Relaxed crystal structures

Li2Sn2Se3 (C2/m), relaxed in r2SCAN:
{"group": "C2/m", "cell": {"a": 13.536, "b": 4.294, "c": 6.737, "beta": 117.72}, "sites": [["Li", "4i", 0.1954, 0, 0.0623], ["Sn", "4i", 0.4082, 0, 0.652], ["Se", "2a", 0, 0, 0], ["Se", "4i", 0.2211, 0, 0.706]]}

Li2Sn2Se3 (C2/c), relaxed in r2SCAN:
{"group": "C2/c", "cell": {"a": 13.436, "b": 4.423, "c": 13.41, "beta": 117.72}, "sites": [["Li", "8f", 0.1992, -0.0235, 0.2854], ["Sn", "8f", 0.4112, 0.0749, 0.5769], ["Se", "4e", 0, -0.0097, 0.25], ["Se", "8f", 0.2227, 0.0242, 0.6047]]}
